Relaxed structures from a DFT study of gaseous FeOBr2; name: dibromooxoiron

They can include metastable forms and fragments. An ion may have rearranged or come apart. Learned potentials proposed many of the starting structures.

The neutral form of FeOBr2 (2 Br, 1 Fe and 1 O atoms, quintet), relaxed in ωB97X-D3(BJ):
4
pbc="F F F"
Fe 0.004 0.02 -0.003
O -0.291 -1.515 0.195
Br -0.838 1.174 1.738
Br 1.126 0.321 -1.931

The cation of FeOBr2 (2 Br, 1 Fe and 1 O atoms, charge +1, sextet), relaxed in ωB97X-D3(BJ):
4
pbc="F F F"
Fe 0.493 0.207 -0.267
O 0.158 -0.712 1.243
Br -1.298 0.333 1.476
Br 0.646 0.172 -2.453

The anion of FeOBr2 (2 Br, 1 Fe and 1 O atoms, charge -1, sextet), relaxed in ωB97X-D3(BJ):
4
pbc="F F F"
Fe -0.025 -0.23 0.022
O -0.219 -1.88 0.169
Br -0.812 1.324 1.688
Br 1.056 0.786 -1.878
